Relaxed structures: P63/mmc NiAs(10-10) on Ibam Ba2ZnAs2(010)

8 cells of NiAs(10-10) on 3 of Ba2ZnAs2(010), with [1-210] along [100]; the film is strained by −1.8% and −4.3% in the plane and +3.4% along its normal. The learned potential PET-MAD placed the film on the substrate, for up to three pairs of terminations. DFT then relaxed up to 6 Å on each side of the interface, with the rest of the substrate held and the rest of the film rigid, and the same atoms of each slab alone.

The interface (112 As, 48 Ba, 64 Ni and 24 Zn atoms), relaxed in r2SCAN+rVV10:
248
Lattice="0 6.8807 0 -19.6289 0 0 0 0 51.2" pbc="T T F"
Ba -16.357 1.462 6.588
Ba -9.814 1.462 6.588
Ba -3.271 1.462 6.588
Ba -13.088 5.43 6.586
Ba -6.545 5.43 6.586
Ba -0.002 5.43 6.586
As -13.086 2.061 7.037
As -6.543 2.061 7.037
As 0 2.061 7.037
As -16.361 4.833 7.037
As -9.819 4.833 7.037
As -3.276 4.833 7.037
Zn -17.99 3.448 8.482
Zn -14.721 3.45 8.484
Zn -11.447 3.448 8.482
Zn -8.178 3.45 8.484
Zn -4.904 3.448 8.482
Zn -1.635 3.45 8.484
As -16.357 2.05 9.868
As -9.814 2.05 9.868
As -3.271 2.05 9.868
As -13.086 4.838 9.87
As -6.543 4.838 9.87
As 0 4.838 9.87
Ba -13.086 1.338 10.325
Ba -6.543 1.338 10.325
Ba 0 1.338 10.325
Ba -16.358 5.554 10.327
Ba -9.816 5.554 10.327
Ba -3.273 5.554 10.327
Ba -16.357 2.097 13.271
Ba -9.814 2.097 13.271
Ba -3.272 2.097 13.271
Ba -13.086 4.784 13.271
Ba -6.543 4.784 13.271
Ba 0 4.784 13.271
As -13.086 1.385 13.695
As -6.543 1.385 13.695
As 0 1.385 13.695
As -16.357 5.495 13.695
As -9.814 5.495 13.695
As -3.272 5.495 13.695
Zn -17.993 0 15.14
Zn -14.722 0 15.14
Zn -11.45 0 15.14
Zn -8.179 0 15.14
Zn -4.907 0 15.14
Zn -1.636 0 15.14
As -16.357 1.385 16.586
As -9.814 1.385 16.586
As -3.272 1.385 16.586
As -13.086 5.495 16.586
As -6.543 5.495 16.586
As 0 5.495 16.586
Ba -13.086 2.097 17.009
Ba -6.543 2.097 17.009
Ba 0 2.097 17.009
Ba -16.357 4.784 17.009
Ba -9.814 4.784 17.009
Ba -3.272 4.784 17.009
Ba -16.357 1.343 19.99
Ba -9.814 1.343 19.99
Ba -3.272 1.343 19.99
Ba -13.086 5.537 19.99
Ba -6.543 5.537 19.99
Ba 0 5.537 19.99
As -13.086 2.055 20.413
As -6.543 2.055 20.413
As 0 2.055 20.413
As -16.357 4.826 20.413
As -9.814 4.826 20.413
As -3.272 4.826 20.413
Zn -17.993 3.44 21.858
Zn -14.722 3.44 21.858
Zn -11.45 3.44 21.858
Zn -8.179 3.44 21.858
Zn -4.907 3.44 21.858
Zn -1.636 3.44 21.858
As -16.357 2.055 23.304
As -9.814 2.055 23.304
As -3.272 2.055 23.304
As -13.086 4.826 23.304
As -6.543 4.826 23.304
As 0 4.826 23.304
Ba -13.086 1.343 23.727
Ba -6.543 1.343 23.727
Ba 0 1.343 23.727
Ba -16.357 5.537 23.727
Ba -9.814 5.537 23.727
Ba -3.272 5.537 23.727
Ba -16.342 2.119 26.717
Ba -9.807 2.077 26.689
Ba -3.291 2.145 26.705
Ba -13.104 4.729 26.704
Ba -19.623 4.794 26.687
Ba -6.528 4.757 26.716
As -13.074 1.345 27.11
As -19.615 1.39 27.088
As -6.564 1.404 27.114
As -16.377 5.47 27.11
As -9.8 5.484 27.091
As -3.262 5.529 27.108
Zn -1.647 0.039 28.508
Zn -11.462 6.832 28.511
Zn -8.118 0.005 28.564
Zn -4.949 0.048 28.557
Zn -14.764 6.824 28.555
Zn -17.933 6.866 28.558
As -16.345 1.403 29.932
As -3.295 1.436 29.923
As -13.111 5.435 29.922
As -6.529 5.468 29.935
As -9.791 1.316 29.988
As -19.605 5.552 29.978
Ba -0.005 2.053 30.36
Ba -9.822 4.815 30.36
Ba -13.063 1.878 30.516
Ba -3.242 4.994 30.515
Ba -6.561 1.99 30.741
Ba -16.378 4.886 30.741
As -9.747 0.117 32.847
As -19.561 6.766 32.856
As -4.785 0.02 32.995
As -14.6 6.859 32.996
As -9.048 3.383 33.057
As -4.198 3.378 33.088
As -18.864 3.497 33.056
As -14.01 3.501 33.088
Ni -18.049 1.426 34.079
Ni -8.215 1.43 34.119
Ni -13.142 1.466 34.149
Ni -10.633 1.95 34.102
Ni -15.522 1.973 34.133
Ni -0.791 1.967 34.083
Ni -10.605 4.913 34.081
Ni -5.708 4.907 34.134
Ni -0.819 4.928 34.104
Ni -18.029 5.448 34.121
Ni -3.328 5.413 34.149
Ni -8.235 5.455 34.077
Ni -3.295 1.472 34.209
Ni -5.701 1.932 34.157
Ni -15.515 4.945 34.156
Ni -13.109 5.407 34.209
As -16.533 0.02 35.074
As -1.78 0 35.064
As -17.031 3.436 35.054
As -12.075 3.436 35.091
As -7.217 3.443 35.053
As -2.263 3.443 35.092
As -11.594 6.879 35.064
As -6.72 6.859 35.074
As -19.248 1.714 36.125
As -9.434 5.165 36.124
As -14.334 1.726 36.17
As -9.431 1.713 36.161
As -4.535 1.718 36.198
As -19.245 5.166 36.162
As -14.349 5.161 36.198
As -4.521 5.153 36.171
Ni -17.991 0.005 37.2
Ni -13.079 0.003 37.191
Ni -18.017 3.433 37.242
Ni -10.658 3.443 37.236
Ni -8.203 3.446 37.242
Ni -0.844 3.436 37.236
Ni -8.177 6.874 37.197
Ni -3.265 6.876 37.192
Ni -15.546 0.008 37.285
Ni -10.635 0 37.285
Ni -15.568 3.438 37.258
Ni -13.106 3.439 37.265
Ni -5.753 3.441 37.259
Ni -3.292 3.439 37.266
Ni -5.732 6.871 37.286
Ni -0.821 6.88 37.283
As -16.78 1.719 38.354
As -11.873 1.719 38.354
As -6.966 1.719 38.354
As -2.058 1.719 38.354
As -16.78 5.16 38.354
As -11.873 5.16 38.354
As -6.966 5.16 38.354
As -2.058 5.16 38.354
As -19.234 3.439 39.322
As -14.327 3.439 39.322
As -9.42 3.439 39.322
As -4.513 3.439 39.322
As -19.234 6.88 39.322
As -14.327 6.88 39.322
As -9.42 6.88 39.322
As -4.513 6.88 39.322
Ni -18.012 1.718 40.433
Ni -15.55 1.72 40.435
Ni -13.104 1.718 40.433
Ni -10.643 1.72 40.435
Ni -8.197 1.718 40.433
Ni -5.735 1.72 40.435
Ni -3.29 1.718 40.433
Ni -0.828 1.72 40.435
Ni -18.012 5.159 40.433
Ni -15.55 5.16 40.435
Ni -13.104 5.159 40.433
Ni -10.643 5.16 40.435
Ni -8.197 5.159 40.433
Ni -5.735 5.16 40.435
Ni -3.29 5.159 40.433
Ni -0.828 5.16 40.435
As -16.781 3.439 41.499
As -11.873 3.439 41.499
As -6.966 3.439 41.499
As -2.059 3.439 41.499
As -16.781 6.879 41.499
As -11.873 6.879 41.499
As -6.966 6.879 41.499
As -2.059 6.879 41.499
As -19.236 1.719 42.576
As -14.329 1.719 42.576
As -9.421 1.719 42.576
As -4.514 1.719 42.576
As -19.236 5.159 42.576
As -14.329 5.159 42.576
As -9.421 5.159 42.576
As -4.514 5.159 42.576
Ni -15.586 0.001 43.508
Ni -10.679 0.001 43.508
Ni -5.772 0.001 43.508
Ni -0.865 0.001 43.508
Ni -17.978 3.438 43.508
Ni -15.586 3.442 43.508
Ni -13.07 3.438 43.508
Ni -10.679 3.442 43.508
Ni -8.163 3.438 43.508
Ni -5.772 3.442 43.508
Ni -3.256 3.438 43.508
Ni -0.865 3.442 43.508
Ni -17.978 6.878 43.508
Ni -13.07 6.878 43.508
Ni -8.163 6.878 43.508
Ni -3.256 6.878 43.508
As -16.782 1.72 44.651
As -11.875 1.72 44.651
As -6.968 1.72 44.651
As -2.061 1.72 44.651
As -16.782 5.16 44.651
As -11.875 5.16 44.651
As -6.968 5.16 44.651
As -2.061 5.16 44.651

The strained slab of P63/mmc NiAs(10-10) alone (64 As and 64 Ni atoms), relaxed in r2SCAN+rVV10:
128
Lattice="0 6.8807 0 -19.6289 0 0 0 0 25.6" pbc="T T F"
As -18.879 3.438 6.965
As -13.972 3.438 6.965
As -9.065 3.438 6.965
As -4.157 3.438 6.965
As -19.592 6.878 6.965
As -14.685 6.878 6.965
As -9.778 6.878 6.965
As -4.871 6.878 6.965
Ni -18.051 1.423 8.089
Ni -13.144 1.423 8.089
Ni -8.236 1.423 8.089
Ni -3.329 1.423 8.089
Ni -15.514 2.013 8.089
Ni -10.606 2.013 8.088
Ni -5.699 2.013 8.088
Ni -0.792 2.013 8.089
Ni -15.514 4.863 8.089
Ni -10.606 4.863 8.088
Ni -5.699 4.863 8.088
Ni -0.792 4.863 8.089
Ni -18.051 5.453 8.089
Ni -13.144 5.453 8.089
Ni -8.236 5.453 8.089
Ni -3.329 5.453 8.089
As -17.071 3.438 8.994
As -12.164 3.438 8.994
As -7.257 3.438 8.994
As -2.349 3.438 8.994
As -16.493 6.878 8.992
As -11.586 6.878 8.992
As -6.678 6.878 8.992
As -1.771 6.878 8.992
As -19.236 1.718 10.12
As -14.329 1.718 10.12
As -9.421 1.718 10.119
As -4.514 1.718 10.119
As -19.236 5.159 10.119
As -14.329 5.159 10.119
As -9.422 5.159 10.119
As -4.515 5.159 10.119
Ni -18.018 3.438 11.216
Ni -15.572 3.438 11.174
Ni -13.111 3.438 11.216
Ni -10.665 3.438 11.174
Ni -8.204 3.438 11.216
Ni -5.757 3.438 11.174
Ni -3.296 3.438 11.216
Ni -0.85 3.438 11.174
Ni -17.995 6.878 11.177
Ni -15.548 6.879 11.215
Ni -13.088 6.878 11.177
Ni -10.641 6.879 11.214
Ni -8.18 6.878 11.177
Ni -5.734 6.879 11.215
Ni -3.273 6.878 11.176
Ni -0.827 6.879 11.215
As -16.783 1.718 12.303
As -11.876 1.718 12.303
As -6.968 1.718 12.303
As -2.061 1.718 12.303
As -16.783 5.158 12.303
As -11.876 5.158 12.303
As -6.968 5.158 12.303
As -2.061 5.158 12.303
As -19.237 3.438 13.271
As -14.33 3.438 13.271
As -9.423 3.438 13.271
As -4.516 3.438 13.271
As -19.237 6.878 13.271
As -14.33 6.878 13.271
As -9.423 6.878 13.271
As -4.516 6.878 13.271
Ni -18.014 1.717 14.382
Ni -15.553 1.719 14.384
Ni -13.107 1.717 14.382
Ni -10.645 1.719 14.384
Ni -8.2 1.717 14.382
Ni -5.738 1.719 14.384
Ni -3.293 1.717 14.382
Ni -0.831 1.719 14.384
Ni -18.014 5.157 14.382
Ni -15.553 5.159 14.384
Ni -13.107 5.157 14.382
Ni -10.645 5.159 14.384
Ni -8.2 5.157 14.382
Ni -5.738 5.159 14.384
Ni -3.293 5.157 14.382
Ni -0.831 5.159 14.384
As -16.783 3.438 15.448
As -11.876 3.438 15.448
As -6.969 3.438 15.448
As -2.062 3.438 15.448
As -16.783 6.878 15.448
As -11.876 6.878 15.448
As -6.969 6.878 15.448
As -2.062 6.878 15.448
As -19.239 1.717 16.525
As -14.331 1.717 16.525
As -9.424 1.717 16.525
As -4.517 1.717 16.525
As -19.239 5.158 16.525
As -14.331 5.158 16.525
As -9.424 5.158 16.525
As -4.517 5.158 16.525
Ni -15.589 0 17.457
Ni -10.682 0 17.457
Ni -5.775 0 17.457
Ni -0.868 0 17.457
Ni -17.98 3.436 17.457
Ni -15.589 3.44 17.457
Ni -13.073 3.436 17.457
Ni -10.682 3.44 17.457
Ni -8.166 3.436 17.457
Ni -5.775 3.44 17.457
Ni -3.259 3.436 17.457
Ni -0.868 3.44 17.457
Ni -17.98 6.877 17.457
Ni -13.073 6.877 17.457
Ni -8.166 6.877 17.457
Ni -3.259 6.877 17.457
As -16.785 1.718 18.6
As -11.878 1.718 18.6
As -6.971 1.718 18.6
As -2.063 1.718 18.6
As -16.785 5.159 18.6
As -11.878 5.159 18.6
As -6.971 5.159 18.6
As -2.063 5.159 18.6
